Relaxed structures: Pmmn Ag3Sn(001) on Pnma SrCaGe(101)

2 cells of Ag3Sn(001) on 1 of SrCaGe(101), with [100] along [010]; the film is strained by +3.3% and +1.2% in the plane and −2.5% along its normal. The learned potential PET-MAD placed the film on the substrate, for up to three pairs of terminations. DFT then relaxed up to 6 Å on each side of the interface, with the rest of the substrate held and the rest of the film rigid, and the same atoms of each slab alone.

The interface (36 Ag, 16 Ca, 16 Ge, 12 Sn and 16 Sr atoms), relaxed in r2SCAN+rVV10:
96
Lattice="4.9227 0 0 0 12.1871 0 0 0 51.2" pbc="T T F"
Sr 3.701 10.881 6.773
Ge 1.232 0.916 7.262
Sr 1.228 4.001 7.268
Ca 3.688 7.086 7.591
Ge 1.225 8.584 8.156
Ca 3.694 1.687 8.601
Ca 1.236 11.292 9.521
Ge 3.69 4.643 9.576
Ca 1.23 6.311 10.227
Sr 3.693 8.887 10.8
Sr 1.232 2.481 11.009
Ge 3.694 12.121 11.128
Sr 3.692 5.256 12.931
Ge 1.231 7.857 12.951
Sr 1.231 11.118 13.192
Ca 3.692 1.522 13.661
Ge 1.231 3.21 14.235
Ca 3.692 8.628 14.559
Ca 1.231 6.03 15.448
Ge 3.692 11.447 15.773
Ca 1.231 0.948 16.346
Sr 3.692 3.54 16.815
Ge 3.692 6.8 17.056
Sr 1.231 9.402 17.076
Ge 1.231 2.489 19.002
Sr 3.692 12.074 18.981
Sr 1.231 5.749 19.242
Ca 3.692 8.34 19.711
Ge 1.231 10.028 20.285
Ca 3.692 3.259 20.609
Ca 1.231 0.661 21.499
Ge 3.692 6.078 21.823
Ca 1.231 7.766 22.397
Sr 3.692 10.358 22.866
Ge 3.692 1.431 23.106
Sr 1.231 4.033 23.126
Sr 3.701 6.76 25.03
Ge 1.19 9.283 25.037
Sr 1.201 0.423 25.304
Ca 3.673 2.998 25.733
Ge 1.232 4.665 26.399
Ca 3.629 10.082 26.525
Ge 3.616 0.726 27.688
Ca 1.26 7.489 27.734
Sr 3.765 5.003 28.613
Ca 1.168 2.268 28.695
Ge 3.722 8.517 28.969
Sr 1.07 10.845 29.01
Sn 3.38 0.764 30.615
Sn 2.898 6.916 31.116
Ag 2.884 3.698 31.22
Ag 3.256 10.038 31.198
Ag 0.482 5.316 31.535
Ag 0.564 8.367 31.689
Ag 0.489 2.386 31.765
Ag 0.811 11.749 31.91
Ag 3.161 11.534 33.55
Ag 3.075 2.247 33.585
Ag 3.148 5.345 33.561
Ag 3.105 8.393 33.552
Sn 0.682 3.884 34.221
Sn 0.658 9.962 34.163
Ag 0.661 6.864 34.261
Ag 0.641 0.885 34.387
Sn 3.108 0.782 36.063
Ag 3.108 3.829 36.061
Sn 3.108 6.875 36.063
Ag 3.108 9.922 36.061
Ag 0.645 2.296 36.879
Ag 0.648 5.361 36.881
Ag 0.645 8.39 36.879
Ag 0.648 11.454 36.881
Ag 3.108 2.313 38.546
Ag 3.107 5.343 38.546
Ag 3.108 8.407 38.546
Ag 3.107 11.437 38.546
Ag 0.646 0.782 39.365
Sn 0.647 3.829 39.363
Ag 0.646 6.875 39.365
Sn 0.647 9.922 39.363
Sn 3.106 0.782 41.103
Ag 3.104 3.829 41.118
Sn 3.106 6.876 41.103
Ag 3.104 9.922 41.118
Ag 0.643 2.343 41.879
Ag 0.647 5.313 41.878
Ag 0.643 8.437 41.879
Ag 0.647 11.407 41.878
Ag 3.111 2.347 43.629
Ag 3.109 5.31 43.631
Ag 3.111 8.44 43.629
Ag 3.109 11.403 43.631
Ag 0.648 0.781 44.221
Ag 0.648 6.875 44.221
Sn 0.647 3.831 44.455
Sn 0.647 9.925 44.455

The slab of Pnma SrCaGe(101) alone (16 Ca, 16 Ge and 16 Sr atoms), relaxed in r2SCAN+rVV10:
48
Lattice="4.9227 0 0 0 12.1871 0 0 0 35.84" pbc="T T F"
Sr 3.701 10.881 6.673
Ge 1.232 0.916 7.161
Sr 1.228 4.001 7.168
Ca 3.688 7.086 7.491
Ge 1.225 8.584 8.056
Ca 3.694 1.687 8.501
Ca 1.236 11.292 9.42
Ge 3.69 4.643 9.476
Ca 1.23 6.311 10.127
Sr 3.693 8.887 10.699
Sr 1.232 2.481 10.909
Ge 3.694 12.121 11.028
Sr 3.692 5.256 12.831
Ge 1.231 7.857 12.851
Sr 1.231 11.118 13.091
Ca 3.692 1.522 13.561
Ge 1.231 3.21 14.134
Ca 3.692 8.628 14.459
Ca 1.231 6.03 15.348
Ge 3.692 11.447 15.672
Ca 1.231 0.948 16.246
Sr 3.692 3.54 16.715
Ge 3.692 6.8 16.956
Sr 1.231 9.402 16.976
Ge 1.231 2.489 18.901
Sr 3.692 12.074 18.881
Sr 1.231 5.749 19.142
Ca 3.692 8.34 19.611
Ge 1.231 10.028 20.185
Ca 3.692 3.259 20.509
Ca 1.231 0.661 21.398
Ge 3.692 6.078 21.723
Ca 1.231 7.766 22.296
Sr 3.692 10.358 22.765
Ge 3.692 1.431 23.006
Sr 1.231 4.033 23.026
Ge 1.23 9.35 24.834
Sr 3.691 6.797 24.942
Sr 1.23 0.369 25.153
Ca 3.691 2.951 25.742
Ge 1.229 4.625 26.415
Ca 3.692 10.158 26.478
Ca 1.23 7.571 27.366
Ge 3.691 0.671 27.808
Ca 1.23 2.159 28.359
Sr 3.69 5.267 28.679
Ge 3.691 8.339 28.715
Sr 1.232 10.541 29.22

The strained slab of Pmmn Ag3Sn(001) alone (36 Ag and 12 Sn atoms), relaxed in r2SCAN+rVV10:
48
Lattice="4.9227 0 0 0 12.1871 0 0 0 26.88" pbc="T T F"
Sn 3.071 0.815 6.779
Sn 3.073 6.908 6.779
Ag 3.07 3.862 6.952
Ag 3.072 9.955 6.954
Ag 0.609 2.281 7.502
Ag 0.61 5.442 7.501
Ag 0.611 8.373 7.502
Ag 0.61 11.537 7.502
Ag 3.07 2.299 9.287
Ag 3.07 5.425 9.286
Ag 3.069 8.391 9.287
Ag 3.069 11.52 9.287
Ag 0.607 0.815 10.032
Sn 0.607 3.862 9.963
Ag 0.607 6.908 10.032
Sn 0.607 9.956 9.962
Sn 3.065 0.815 11.787
Ag 3.065 3.862 11.785
Sn 3.065 6.909 11.787
Ag 3.065 9.956 11.785
Ag 0.602 2.33 12.603
Ag 0.605 5.394 12.605
Ag 0.602 8.423 12.603
Ag 0.605 11.488 12.605
Ag 3.065 2.347 14.27
Ag 3.065 5.376 14.27
Ag 3.065 8.441 14.27
Ag 3.065 11.47 14.27
Ag 0.604 0.816 15.088
Sn 0.604 3.862 15.086
Ag 0.604 6.909 15.088
Sn 0.604 9.956 15.086
Sn 3.063 0.816 16.827
Ag 3.062 3.862 16.842
Sn 3.063 6.909 16.827
Ag 3.062 9.956 16.842
Ag 0.6 2.376 17.602
Ag 0.605 5.347 17.602
Ag 0.6 8.47 17.602
Ag 0.605 11.44 17.602
Ag 3.068 2.38 19.353
Ag 3.066 5.343 19.355
Ag 3.068 8.474 19.353
Ag 3.066 11.437 19.355
Ag 0.606 0.815 19.945
Ag 0.606 6.908 19.945
Sn 0.604 3.865 20.178
Sn 0.604 9.958 20.178
